Relaxed point defects in DyBO3 (C2/c)

Each is one defect in a periodic cell, named by the atoms that it adds and removes. Nearby atoms may have rearranged, and its site needn't be the most stable one. Unless it was free, the lattice is the bulk crystal's, which may come from another functional.

Si in place of one B atom (B17Dy18O54Si, charge +1), loosely relaxed in r2SCAN:
90
Lattice="-3.713 0 8.7981 11.313 0 0.0045 5.6565 9.812 0.0023" pbc="T T T"
Dy 4.673 4.936 0.005
Dy 8.483 4.907 0.02
Dy 12.29 4.867 0.007
Dy 10.349 8.219 0.022
O 1.093 0.622 0.743
O 4.698 0.44 0.945
O 6.695 3.872 0.909
O 4.691 6.954 0.95
O 12.354 7.149 0.911
O 8.364 0.597 0.976
O 10.36 3.695 0.959
O 2.723 3.856 0.98
O 8.38 7.153 0.978
Si 0.495 0.273 2.167
B 8.957 0.254 2.229
O 10.339 0.959 2.207
B 4.72 1.149 2.203
O 3.483 2.004 2.227
O 5.948 2.017 2.182
B 3.354 3.505 2.236
B 6.094 3.517 2.174
O 4.722 4.139 2.2
B 10.381 4.422 2.204
O 9.153 5.294 2.22
O 11.608 5.29 2.184
B 9.009 6.792 2.233
B 11.75 6.79 2.176
O 10.378 7.421 2.21
B 4.713 7.634 2.2
O 6.007 8.474 2.18
O 14.848 8.577 2.221
O 6.726 3.873 3.427
O 12.388 7.147 3.422
O 4.749 0.432 3.456
O 8.387 0.592 3.493
O 10.4 3.706 3.456
O 2.764 3.864 3.507
O 4.734 6.956 3.454
O 8.398 7.144 3.499
O 1.147 0.648 3.552
Dy 6.622 1.627 4.39
Dy 4.763 4.938 4.391
Dy 8.493 4.87 4.404
Dy 12.283 4.915 4.398
Dy 14.127 8.129 4.399
Dy 10.428 8.205 4.406
Dy 2.912 1.605 4.469
Dy 10.393 1.74 4.479
Dy 6.631 8.097 4.5
O 4.857 2.669 5.321
O 10.495 5.936 5.307
O 4.839 9.238 5.275
O 0.866 2.677 5.389
O 8.516 2.833 5.35
O 6.515 5.938 5.4
O 2.855 6.114 5.35
O 12.171 9.201 5.39
O 8.518 9.364 5.367
O -1.562 1.253 6.605
O 7.294 1.253 6.607
B 8.516 2.126 6.61
O 2.879 2.41 6.605
B 1.513 3.044 6.618
B 4.241 3.047 6.576
O 1.646 4.531 6.61
O 4.108 4.53 6.577
B 2.874 5.384 6.587
O 8.527 5.649 6.604
B 9.9 6.281 6.579
O 7.313 7.779 6.649
O 9.765 7.781 6.6
B 8.545 8.657 6.619
O 2.873 8.935 6.576
B 4.248 9.56 6.559
B 12.811 9.562 6.628
B 7.167 6.275 6.656
O 4.864 2.684 7.824
O 8.525 2.853 7.842
O 10.53 5.919 7.828
O 2.893 6.092 7.844
O 4.89 9.177 7.787
O 0.923 2.689 7.891
O 6.563 5.924 7.914
O 12.233 9.214 7.911
O 8.56 9.382 7.859
Dy 6.579 1.724 8.732
Dy 2.934 8.072 8.703
Dy 2.906 1.591 8.798
Dy -0.81 1.684 8.752
Dy 10.424 8.166 8.797

Si in place of one B atom (B17Dy18O54Si, charge -1), loosely relaxed in r2SCAN:
90
Lattice="-3.713 0 8.7981 11.313 0 0.0045 5.6565 9.812 0.0023" pbc="T T T"
Dy 12.284 4.839 0.026
Dy 4.685 4.929 0.013
Dy 6.612 8.114 0.013
Dy 14.139 8.138 0.024
Dy 10.335 8.204 0.014
Dy 10.334 1.642 0.052
O 1.09 0.535 0.777
O 6.735 3.841 0.912
O 12.347 7.11 0.925
O 4.725 0.416 0.958
O 8.399 0.572 0.998
O 10.317 3.669 0.984
O 2.748 3.882 0.997
O 4.633 6.915 0.952
O 8.384 7.172 0.98
B 4.755 1.139 2.21
O 3.554 2.024 2.219
O 5.995 1.992 2.189
B 3.394 3.52 2.243
B 6.125 3.493 2.175
O 4.771 4.136 2.187
B 10.326 4.422 2.214
O 9.115 5.303 2.181
O 11.576 5.264 2.195
B 9.004 6.788 2.227
B 11.738 6.767 2.194
O 10.378 7.411 2.214
B 4.718 7.624 2.213
O 5.95 8.403 2.18
O 14.789 8.513 2.244
B 9.009 0.193 2.268
O 10.353 0.819 2.286
Si 0.768 0.469 2.431
O 0.974 2.036 2.968
O 6.74 3.85 3.432
O 12.375 7.113 3.438
O 4.767 0.413 3.451
O 8.367 0.556 3.518
O 10.266 3.781 3.502
O 2.843 3.926 3.518
O 4.69 6.911 3.474
O 8.416 7.115 3.512
Dy 2.701 1.575 4.337
Dy 6.601 1.599 4.426
Dy 10.349 1.777 4.395
Dy 0.959 4.817 4.378
Dy 4.768 4.909 4.409
Dy 8.459 4.876 4.419
Dy 2.82 8.097 4.416
Dy 6.615 8.121 4.382
Dy 10.411 8.209 4.412
O 4.829 2.638 5.304
O 10.506 5.921 5.32
O 4.849 9.23 5.278
O 8.47 2.835 5.386
O 6.515 5.889 5.42
O 2.84 6.085 5.374
O 12.168 9.188 5.409
O 8.478 9.359 5.363
O 0.813 2.648 5.469
O -1.564 1.253 6.597
B 8.511 2.107 6.632
O 2.86 2.358 6.593
B 4.227 2.98 6.565
O 1.639 4.499 6.631
O 4.09 4.486 6.592
B 2.863 5.365 6.611
O 8.529 5.64 6.619
B 9.9 6.272 6.581
O 7.292 7.761 6.637
O 9.748 7.774 6.593
B 8.512 8.642 6.608
O 2.882 8.924 6.6
B 12.818 9.542 6.65
B 4.254 9.566 6.558
O 7.289 1.232 6.655
B 1.504 3.004 6.667
B 7.159 6.268 6.654
O 4.875 2.621 7.817
O 10.525 5.912 7.832
O 4.91 9.196 7.789
O 8.539 2.83 7.878
O 6.565 5.912 7.927
O 2.895 6.08 7.865
O 12.217 9.173 7.914
O 8.539 9.356 7.863
O 0.941 2.663 7.955
Dy -0.847 1.641 8.795
Dy 2.94 1.565 8.797
Dy 4.771 4.879 8.789

Si in place of one B atom (B17Dy18O54Si, charge -3), loosely relaxed in r2SCAN:
90
Lattice="-3.713 0 8.7981 11.313 0 0.0045 5.6565 9.812 0.0023" pbc="T T T"
Dy 12.295 4.815 0.03
Dy 4.695 4.921 0.004
Dy 14.129 8.144 0.035
Dy 10.328 8.205 0.017
Dy 2.815 1.585 0.09
Dy 10.328 1.626 0.08
Dy 6.607 8.115 0.053
O 0.93 0.527 0.651
O 6.748 3.862 0.892
O 12.337 7.103 0.918
O 4.788 0.426 0.954
O 8.324 0.534 0.987
O 10.322 3.683 0.96
O 2.791 3.923 0.997
O 4.634 6.912 0.951
O 8.373 7.109 0.983
O 10.286 0.859 2.21
B 4.821 1.162 2.205
O 6.054 2.021 2.175
O 3.649 2.082 2.191
B 6.162 3.514 2.17
B 3.444 3.555 2.24
O 4.817 4.18 2.189
B 10.336 4.397 2.216
O 9.124 5.268 2.187
O 11.586 5.255 2.192
B 8.994 6.75 2.24
B 11.736 6.758 2.191
O 10.368 7.394 2.202
B 4.713 7.63 2.218
O 5.951 8.397 2.175
O 14.786 8.511 2.236
B 8.991 0.206 2.253
Si 0.915 0.451 2.415
O 1.014 2.119 2.747
O 4.851 0.435 3.437
O 6.779 3.868 3.423
O 12.369 7.115 3.425
O 8.354 0.525 3.52
O 10.292 3.749 3.494
O 2.876 3.949 3.506
O 4.671 6.912 3.468
O 8.429 7.052 3.532
Dy 2.632 1.519 4.207
Dy -0.818 1.636 4.314
Dy 6.649 8.272 4.344
Dy 6.632 1.617 4.443
Dy 0.966 4.779 4.361
Dy 8.493 4.843 4.44
Dy 4.794 4.927 4.419
Dy 2.823 8.104 4.428
Dy 10.386 8.234 4.379
O 4.865 2.664 5.312
O 10.524 5.906 5.326
O 8.539 9.338 5.347
O 0.819 2.694 5.42
O 8.467 2.819 5.405
O 6.526 5.841 5.445
O 2.826 6.081 5.371
O 4.762 9.103 5.352
O 12.158 9.187 5.404
B 4.223 2.976 6.549
O -1.561 1.213 6.615
B 8.535 2.084 6.635
O 2.855 2.354 6.574
B 1.498 2.994 6.641
O 1.638 4.498 6.638
O 4.082 4.491 6.591
B 2.858 5.366 6.609
O 8.545 5.636 6.633
B 7.167 6.266 6.644
B 9.915 6.265 6.582
O 7.299 7.76 6.622
O 9.763 7.759 6.593
B 8.528 8.624 6.594
B 4.208 9.529 6.598
O 7.288 1.218 6.668
O 2.827 8.901 6.656
B 12.783 9.535 6.663
O 4.857 2.624 7.812
O 10.539 5.904 7.833
O 4.875 9.166 7.845
O 8.536 9.345 7.843
O 0.91 2.635 7.922
O 8.562 2.826 7.882
O 6.581 5.926 7.933
O 2.891 6.086 7.859
O 12.137 9.164 7.896
Dy 2.925 1.569 8.764
Dy 4.782 4.883 8.779

Si in place of one B atom (B17Dy18O54Si, charge -2, atomic moments summing to 0.6 μB), loosely relaxed in r2SCAN:
90
Lattice="-3.713 0 8.7981 11.313 0 0.0045 5.6565 9.812 0.0023" pbc="T T T"
Dy 2.846 1.618 0.02
Dy 12.291 4.822 0.026
Dy 4.696 4.924 0.005
Dy 6.609 8.113 0.037
Dy 14.136 8.142 0.026
Dy 10.332 8.199 0.011
Dy 10.341 1.632 0.064
O 1.022 0.532 0.713
O 4.751 0.416 0.947
O 6.744 3.847 0.896
O 4.645 6.917 0.947
O 12.347 7.103 0.917
O 8.368 0.553 0.99
O 10.321 3.675 0.967
O 2.774 3.901 0.988
O 8.379 7.145 0.982
O 10.336 0.834 2.234
B 4.787 1.145 2.2
O 3.599 2.047 2.195
O 6.024 2.002 2.174
B 3.42 3.533 2.235
B 6.145 3.499 2.167
O 4.796 4.152 2.181
B 10.332 4.407 2.211
O 9.121 5.286 2.18
O 11.583 5.257 2.19
B 9 6.769 2.232
B 11.741 6.76 2.189
O 10.376 7.4 2.205
B 4.721 7.628 2.214
O 5.954 8.411 2.179
O 14.793 8.51 2.237
B 9.01 0.197 2.256
Si 0.82 0.47 2.424
O 0.989 2.093 2.847
O 4.811 0.418 3.436
O 6.762 3.855 3.421
O 12.377 7.111 3.427
O 8.378 0.541 3.516
O 10.276 3.761 3.493
O 2.864 3.936 3.506
O 4.688 6.908 3.464
O 8.425 7.081 3.521
Dy 2.658 1.544 4.259
Dy 6.621 1.606 4.426
Dy 10.43 1.698 4.356
Dy 0.964 4.793 4.362
Dy 4.786 4.914 4.407
Dy 8.476 4.856 4.427
Dy 2.83 8.098 4.426
Dy 6.63 8.209 4.365
Dy 10.402 8.218 4.391
O 4.854 2.648 5.302
O 10.517 5.913 5.323
O 4.786 9.124 5.335
O 0.819 2.675 5.44
O 8.478 2.819 5.387
O 6.523 5.864 5.429
O 2.838 6.079 5.368
O 12.163 9.186 5.405
O 8.511 9.344 5.352
B 4.23 2.972 6.55
O -1.56 1.22 6.6
B 8.527 2.089 6.624
O 2.86 2.353 6.577
B 1.508 3 6.649
O 1.644 4.498 6.631
O 4.09 4.484 6.587
B 2.866 5.362 6.606
O 8.54 5.636 6.625
B 7.164 6.266 6.645
B 9.91 6.267 6.581
O 7.299 7.759 6.629
O 9.759 7.765 6.592
B 8.523 8.631 6.599
O 2.843 8.905 6.642
B 4.224 9.529 6.588
O 7.291 1.224 6.659
B 12.797 9.537 6.657
O 4.869 2.618 7.811
O 10.534 5.907 7.834
O 4.887 9.173 7.827
O 0.927 2.648 7.932
O 8.56 2.826 7.871
O 6.575 5.915 7.926
O 2.899 6.081 7.859
O 12.17 9.175 7.907
O 8.544 9.348 7.853
Dy 2.938 1.565 8.776
Dy 4.777 4.877 8.782

Si in place of one B atom (B17Dy18O54Si, atomic moments summing to 0.5 μB), loosely relaxed in r2SCAN:
90
Lattice="-3.713 0 8.7981 11.313 0 0.0045 5.6565 9.812 0.0023" pbc="T T T"
Dy 2.816 1.639 0.014
Dy 4.677 4.938 0.014
Dy 8.478 4.908 0.011
Dy 12.281 4.854 0.013
Dy 10.332 8.219 0.025
Dy 14.142 8.173 0.025
O 0.88 0.511 0.455
O 4.701 0.446 0.95
O 10.344 3.702 0.949
O 6.697 3.875 0.904
O 12.346 7.138 0.911
O 8.398 0.622 0.98
O 2.726 3.869 0.992
O 4.733 6.983 0.954
O 8.374 7.139 0.98
Si 0.699 0.396 2.128
B 9.046 0.29 2.225
O 10.417 0.987 2.194
B 4.737 1.159 2.206
O 3.536 2.043 2.245
O 5.972 2.021 2.181
B 3.37 3.525 2.242
B 6.104 3.524 2.174
O 4.736 4.165 2.203
B 10.368 4.414 2.204
O 9.141 5.288 2.224
O 11.599 5.283 2.188
B 9 6.787 2.239
B 11.744 6.783 2.176
O 10.373 7.416 2.214
B 4.785 7.699 2.201
O 6.07 8.532 2.179
O 14.898 8.607 2.225
O 4.754 0.43 3.449
O 6.731 3.883 3.425
O 4.786 6.988 3.45
O 12.393 7.141 3.414
O 8.438 0.623 3.485
O 10.387 3.705 3.459
O 2.769 3.882 3.509
O 8.4 7.14 3.51
O 1 0.55 3.77
Dy 2.861 1.592 4.44
Dy 6.63 1.633 4.391
Dy 8.486 4.862 4.411
Dy 12.276 4.9 4.397
Dy 4.774 4.952 4.39
Dy 14.141 8.147 4.4
Dy 10.425 8.212 4.403
Dy 10.388 1.701 4.459
Dy 6.614 8.138 4.479
O 4.838 2.664 5.309
O 10.498 5.933 5.317
O 2.849 6.117 5.341
O 4.787 9.178 5.313
O 12.193 9.219 5.333
O 0.835 2.712 5.39
O 8.495 2.835 5.358
O 6.519 5.927 5.409
O 8.567 9.37 5.382
O -1.579 1.238 6.609
O 7.276 1.25 6.608
B 8.507 2.119 6.614
O 2.85 2.403 6.591
B 1.479 3.044 6.626
B 4.22 3.036 6.563
O 1.636 4.535 6.621
O 4.095 4.523 6.56
B 2.867 5.385 6.582
O 8.531 5.654 6.612
B 9.902 6.284 6.59
O 7.319 7.787 6.641
O 9.772 7.774 6.61
B 8.559 8.654 6.625
O 2.837 8.921 6.604
B 4.215 9.542 6.583
B 12.783 9.555 6.613
B 7.168 6.284 6.652
O 4.834 2.678 7.814
O 8.527 2.869 7.835
O 10.533 5.916 7.839
O 2.894 6.082 7.838
O 4.883 9.166 7.801
O 12.117 9.176 7.823
O 0.886 2.677 7.897
O 6.562 5.937 7.914
O 8.561 9.376 7.873
Dy 6.562 1.693 8.744
Dy 2.897 8.078 8.734
Dy 2.901 1.596 8.795

Si in place of one B atom (B17Dy18O54Si, charge +1), loosely relaxed in HSE06:
90
Lattice="-3.713 0 8.7981 11.313 0 0.0045 5.6565 9.812 0.0023" pbc="T T T"
Dy 6.62 1.594 0.003
Dy 4.681 4.938 0.008
Dy 8.487 4.91 0.019
Dy 10.347 8.212 0.023
O 1.092 0.624 0.743
O 4.701 0.449 0.943
O 6.695 3.872 0.913
O 4.689 6.958 0.947
O 12.351 7.144 0.917
O 8.367 0.59 0.972
O 10.361 3.704 0.959
O 2.733 3.855 0.975
O 8.386 7.148 0.975
B 8.958 0.249 2.227
Si 0.492 0.272 2.168
O 10.328 0.961 2.206
B 4.721 1.158 2.202
O 3.489 2.009 2.225
O 5.947 2.021 2.181
B 3.362 3.505 2.233
B 6.09 3.517 2.175
O 4.724 4.139 2.198
B 10.381 4.429 2.206
O 9.155 5.295 2.221
O 11.606 5.292 2.185
B 9.014 6.788 2.231
B 11.744 6.786 2.179
O 10.378 7.416 2.211
B 4.709 7.637 2.199
O 6.002 8.464 2.179
O 14.845 8.574 2.219
O 6.721 3.871 3.43
O 12.378 7.142 3.428
O 4.75 0.442 3.456
O 8.382 0.586 3.487
O 10.398 3.716 3.46
O 2.767 3.864 3.5
O 4.729 6.959 3.453
O 8.402 7.139 3.495
O 1.14 0.643 3.56
Dy 6.619 1.633 4.39
Dy 4.766 4.935 4.387
Dy 8.486 4.87 4.403
Dy 12.286 4.917 4.4
Dy 14.13 8.13 4.401
Dy 10.425 8.207 4.406
Dy 2.921 1.609 4.474
Dy 10.389 1.742 4.483
Dy 6.634 8.086 4.507
O 4.85 2.674 5.325
O 10.493 5.937 5.311
O 2.857 6.107 5.345
O 4.84 9.237 5.281
O 0.871 2.687 5.388
O 8.522 2.825 5.35
O 6.524 5.943 5.395
O 12.178 9.202 5.387
O 8.52 9.354 5.366
O -1.564 1.249 6.604
O 7.298 1.25 6.605
B 8.517 2.119 6.611
O 2.877 2.415 6.608
B 4.234 3.05 6.579
B 1.517 3.05 6.619
O 1.65 4.533 6.611
O 4.104 4.529 6.578
B 2.875 5.382 6.586
O 8.528 5.652 6.603
B 9.894 6.283 6.58
O 9.763 7.779 6.6
B 8.546 8.649 6.619
O 2.875 8.936 6.576
B 4.245 9.56 6.561
B 12.818 9.563 6.627
B 7.172 6.276 6.654
O 7.318 7.775 6.651
O 4.857 2.689 7.829
O 8.523 2.848 7.843
O 10.522 5.922 7.83
O 2.896 6.09 7.843
O 4.884 9.177 7.792
O 0.926 2.693 7.889
O 6.568 5.925 7.91
O 12.236 9.214 7.906
O 8.557 9.371 7.862
Dy 6.574 1.73 8.721
Dy 2.937 8.069 8.698
Dy -0.81 1.685 8.75
Dy 8.57 4.866 8.801
Dy 10.425 8.166 8.796

Si in place of one B atom (B17Dy18O54Si, atomic moments summing to 0.5 μB), relaxed in HSE06:
90
Lattice="-3.713 0 8.7981 11.313 0 0.0045 5.6565 9.812 0.0023" pbc="T T T"
Dy 2.822 1.639 0.01
Dy 4.678 4.942 0.008
Dy 8.484 4.911 0.009
Dy 12.278 4.859 0.011
Dy 10.332 8.215 0.019
Dy 14.139 8.174 0.019
O 0.879 0.509 0.463
O 4.705 0.453 0.948
O 6.694 3.873 0.909
O 12.34 7.137 0.917
O 8.406 0.615 0.98
O 10.346 3.709 0.95
O 2.736 3.865 0.986
O 4.731 6.99 0.951
O 8.384 7.136 0.976
Si 0.695 0.394 2.132
B 9.048 0.286 2.228
O 10.411 0.987 2.196
B 4.737 1.166 2.205
O 3.538 2.043 2.244
O 5.969 2.023 2.181
B 3.376 3.521 2.239
B 6.099 3.522 2.176
O 4.736 4.161 2.201
B 10.369 4.422 2.205
O 9.144 5.289 2.224
O 11.597 5.284 2.189
B 9.007 6.783 2.235
B 11.738 6.78 2.18
O 10.373 7.414 2.213
B 4.781 7.703 2.199
O 6.065 8.528 2.177
O 14.897 8.607 2.224
O 6.723 3.879 3.43
O 4.78 6.991 3.447
O 12.382 7.137 3.42
O 4.753 0.441 3.451
O 8.439 0.621 3.486
O 10.385 3.711 3.461
O 2.775 3.881 3.504
O 8.405 7.134 3.504
O 0.994 0.55 3.773
Dy 2.859 1.591 4.441
Dy 6.632 1.633 4.393
Dy 8.488 4.862 4.413
Dy 12.276 4.902 4.401
Dy 4.775 4.952 4.391
Dy 14.141 8.147 4.402
Dy 10.423 8.211 4.404
Dy 10.391 1.7 4.461
Dy 6.611 8.138 4.478
O 4.832 2.665 5.309
O 10.494 5.936 5.32
O 2.853 6.109 5.343
O 4.778 9.174 5.319
O 12.199 9.224 5.328
O 0.844 2.718 5.389
O 8.499 2.823 5.357
O 6.529 5.932 5.404
O 8.569 9.363 5.379
O -1.581 1.234 6.61
O 7.279 1.249 6.609
B 8.508 2.112 6.616
O 2.85 2.407 6.591
B 1.486 3.048 6.627
B 4.214 3.04 6.561
O 1.64 4.536 6.622
O 4.094 4.524 6.562
B 2.869 5.38 6.587
O 8.53 5.656 6.612
B 9.896 6.286 6.59
O 7.321 7.786 6.64
O 9.768 7.773 6.608
B 8.558 8.648 6.623
O 2.834 8.923 6.606
B 4.208 9.541 6.587
B 12.787 9.559 6.609
B 7.174 6.287 6.65
O 4.825 2.685 7.815
O 8.529 2.861 7.838
O 10.523 5.92 7.841
O 2.897 6.078 7.843
O 4.876 9.169 7.807
O 12.121 9.182 7.818
O 0.892 2.682 7.896
O 6.566 5.938 7.909
O 8.559 9.369 7.872
Dy 6.558 1.695 8.742
Dy 2.901 8.075 8.732
Dy 2.905 1.593 8.792

Si in place of one B atom (B17Dy18O54Si, charge -1), relaxed in HSE06:
90
Lattice="-3.713 0 8.7981 11.313 0 0.0045 5.6565 9.812 0.0023" pbc="T T T"
Dy 12.283 4.838 0.028
Dy 4.686 4.927 0.012
Dy 6.613 8.116 0.015
Dy 14.14 8.137 0.023
Dy 10.336 8.208 0.013
Dy 10.335 1.645 0.052
O 1.094 0.535 0.783
O 6.73 3.84 0.918
O 4.636 6.922 0.949
O 12.346 7.108 0.93
O 4.723 0.426 0.955
O 8.405 0.566 0.991
O 10.32 3.677 0.983
O 2.756 3.877 0.988
O 8.392 7.168 0.976
B 4.753 1.146 2.209
O 3.553 2.026 2.215
O 5.99 1.995 2.189
B 3.397 3.517 2.238
B 6.118 3.491 2.178
O 4.768 4.133 2.186
B 10.33 4.431 2.213
O 9.12 5.304 2.18
O 11.577 5.266 2.197
B 9.011 6.785 2.224
B 11.734 6.765 2.196
O 10.379 7.409 2.214
B 4.715 7.629 2.211
O 5.946 8.404 2.176
O 14.79 8.514 2.241
B 9.011 0.191 2.264
O 10.347 0.819 2.283
Si 0.759 0.454 2.437
O 0.969 2.017 2.986
O 6.733 3.849 3.435
O 12.367 7.109 3.443
O 4.767 0.421 3.451
O 8.369 0.554 3.511
O 10.273 3.788 3.501
O 2.84 3.924 3.509
O 4.69 6.915 3.472
O 8.421 7.111 3.507
Dy 2.692 1.576 4.335
Dy 6.6 1.602 4.424
Dy 10.36 1.779 4.395
Dy 0.961 4.825 4.382
Dy 4.764 4.903 4.41
Dy 8.46 4.872 4.418
Dy 2.819 8.098 4.414
Dy 6.615 8.121 4.383
Dy 10.407 8.215 4.412
O 4.834 2.646 5.315
O 10.501 5.925 5.327
O 4.842 9.228 5.283
O 8.475 2.827 5.384
O 6.524 5.89 5.416
O 2.838 6.077 5.372
O 12.175 9.193 5.404
O 8.478 9.349 5.363
O 0.819 2.659 5.465
O -1.564 1.251 6.598
B 8.514 2.099 6.63
O 2.861 2.363 6.596
B 4.223 2.984 6.569
O 1.642 4.501 6.632
O 4.088 4.485 6.595
B 2.864 5.359 6.612
O 8.529 5.64 6.621
B 9.893 6.275 6.585
O 7.294 7.757 6.637
O 9.746 7.772 6.596
B 8.512 8.634 6.608
O 2.881 8.928 6.601
B 12.823 9.546 6.647
B 4.249 9.569 6.561
O 7.293 1.231 6.654
B 1.511 3.01 6.663
B 7.164 6.268 6.652
O 4.866 2.624 7.826
O 10.516 5.914 7.837
O 4.902 9.202 7.795
O 0.945 2.663 7.948
O 8.54 2.822 7.878
O 6.57 5.912 7.923
O 2.896 6.074 7.867
O 12.221 9.179 7.91
O 8.538 9.348 7.864
Dy -0.847 1.64 8.793
Dy 2.935 1.565 8.798
Dy 4.77 4.877 8.79

Si in place of one B atom (B17Dy18O54Si, charge -2, atomic moments summing to 0.6 μB), relaxed in HSE06:
90
Lattice="-3.713 0 8.7981 11.313 0 0.0045 5.6565 9.812 0.0023" pbc="T T T"
Dy 2.852 1.616 0.011
Dy 12.291 4.824 0.026
Dy 4.696 4.923 0.005
Dy 6.609 8.114 0.04
Dy 14.137 8.141 0.027
Dy 10.333 8.202 0.011
Dy 10.344 1.631 0.061
O 1.031 0.535 0.729
O 4.749 0.425 0.946
O 6.737 3.844 0.903
O 4.643 6.923 0.944
O 12.343 7.102 0.923
O 8.377 0.55 0.986
O 10.325 3.682 0.966
O 2.78 3.891 0.982
O 8.391 7.141 0.978
O 10.335 0.83 2.234
B 4.781 1.151 2.2
O 3.592 2.043 2.193
O 6.016 2.002 2.175
B 3.423 3.526 2.232
B 6.136 3.495 2.17
O 4.793 4.146 2.182
B 10.336 4.416 2.21
O 9.127 5.287 2.178
O 11.584 5.259 2.192
B 9.01 6.766 2.23
B 11.735 6.757 2.192
O 10.378 7.4 2.206
B 4.718 7.631 2.213
O 5.951 8.405 2.179
O 14.794 8.51 2.235
B 9.012 0.192 2.254
Si 0.809 0.463 2.437
O 0.981 2.085 2.864
O 4.808 0.426 3.438
O 6.753 3.849 3.425
O 12.367 7.107 3.433
O 8.38 0.539 3.51
O 10.28 3.772 3.494
O 2.864 3.929 3.5
O 4.683 6.912 3.462
O 8.434 7.078 3.517
Dy 2.64 1.539 4.258
Dy 6.616 1.605 4.424
Dy 10.438 1.707 4.353
Dy 0.97 4.8 4.367
Dy 4.782 4.913 4.41
Dy 8.474 4.856 4.424
Dy 2.834 8.095 4.424
Dy 6.634 8.215 4.359
Dy 10.399 8.224 4.392
O 4.862 2.658 5.316
O 10.512 5.916 5.326
O 4.777 9.119 5.336
O 0.829 2.684 5.436
O 8.481 2.809 5.382
O 6.532 5.868 5.421
O 2.838 6.073 5.369
O 12.172 9.192 5.399
O 8.51 9.333 5.351
O -1.561 1.216 6.596
B 8.529 2.082 6.62
O 2.865 2.358 6.579
B 1.518 3.005 6.646
B 4.227 2.981 6.556
O 1.648 4.499 6.634
O 4.09 4.488 6.591
B 2.867 5.358 6.609
O 8.539 5.637 6.623
B 7.169 6.267 6.641
B 9.903 6.269 6.582
O 7.3 7.756 6.629
O 9.756 7.763 6.592
B 8.522 8.621 6.599
O 2.841 8.908 6.642
B 4.217 9.528 6.586
O 7.295 1.224 6.655
B 12.802 9.542 6.654
O 4.861 2.625 7.82
O 10.525 5.91 7.836
O 4.879 9.177 7.828
O 0.936 2.65 7.926
O 8.562 2.816 7.869
O 6.579 5.917 7.92
O 2.899 6.077 7.861
O 12.174 9.183 7.904
O 8.541 9.342 7.851
Dy 2.935 1.567 8.778
Dy 4.774 4.874 8.782

Si in place of one B atom (B17Dy18O54Si, charge -3), relaxed in HSE06:
90
Lattice="-3.713 0 8.7981 11.313 0 0.0045 5.6565 9.812 0.0023" pbc="T T T"
Dy 12.296 4.816 0.027
Dy 4.689 4.924 0.006
Dy 14.13 8.143 0.035
Dy 10.329 8.201 0.015
Dy 2.82 1.582 0.07
Dy 10.333 1.626 0.079
Dy 6.612 8.12 0.059
O 0.943 0.53 0.669
O 4.782 0.431 0.949
O 6.743 3.861 0.897
O 4.634 6.919 0.945
O 12.339 7.102 0.922
O 8.332 0.531 0.981
O 10.325 3.691 0.961
O 2.793 3.913 0.987
O 8.381 7.111 0.979
B 8.995 0.202 2.249
O 10.289 0.855 2.207
B 4.812 1.166 2.202
O 6.042 2.021 2.172
O 3.638 2.074 2.184
B 3.444 3.546 2.234
B 6.152 3.51 2.17
O 4.811 4.17 2.188
B 10.34 4.408 2.215
O 9.129 5.273 2.182
O 11.586 5.259 2.192
B 9.004 6.751 2.236
B 11.734 6.757 2.192
O 10.372 7.392 2.199
B 4.708 7.632 2.216
O 5.946 8.392 2.176
O 14.786 8.512 2.233
Si 0.9 0.449 2.428
O 1.003 2.112 2.775
O 4.85 0.44 3.435
O 6.769 3.863 3.423
O 12.364 7.113 3.429
O 8.355 0.523 3.511
O 10.295 3.761 3.493
O 2.874 3.944 3.496
O 4.665 6.911 3.463
O 8.437 7.05 3.525
Dy 2.612 1.51 4.202
Dy -0.806 1.64 4.309
Dy 6.653 8.286 4.34
Dy 6.63 1.614 4.442
Dy 0.97 4.787 4.365
Dy 8.489 4.843 4.439
Dy 4.788 4.925 4.419
Dy 2.829 8.105 4.428
Dy 10.381 8.241 4.377
O 4.879 2.676 5.329
O 10.519 5.907 5.332
O 0.831 2.703 5.42
O 8.464 2.814 5.402
O 6.532 5.839 5.44
O 2.829 6.075 5.374
O 4.753 9.1 5.353
O 12.163 9.192 5.403
O 8.537 9.328 5.35
O -1.566 1.211 6.611
B 8.532 2.078 6.63
O 2.862 2.361 6.582
B 1.511 3 6.641
B 4.224 2.983 6.558
O 1.645 4.498 6.642
O 4.082 4.494 6.596
B 2.861 5.362 6.614
O 8.544 5.637 6.632
B 7.17 6.264 6.641
B 9.908 6.267 6.584
O 7.302 7.753 6.622
O 9.759 7.756 6.596
B 8.527 8.613 6.596
B 4.203 9.528 6.597
O 7.29 1.218 6.667
O 2.826 8.906 6.661
B 12.788 9.538 6.662
O 4.853 2.632 7.826
O 10.53 5.905 7.837
O 4.873 9.17 7.844
O 8.535 9.337 7.846
O 0.92 2.638 7.918
O 8.564 2.819 7.88
O 6.582 5.924 7.929
O 2.892 6.081 7.865
O 12.14 9.171 7.896
Dy 2.926 1.567 8.766
Dy 4.784 4.881 8.78
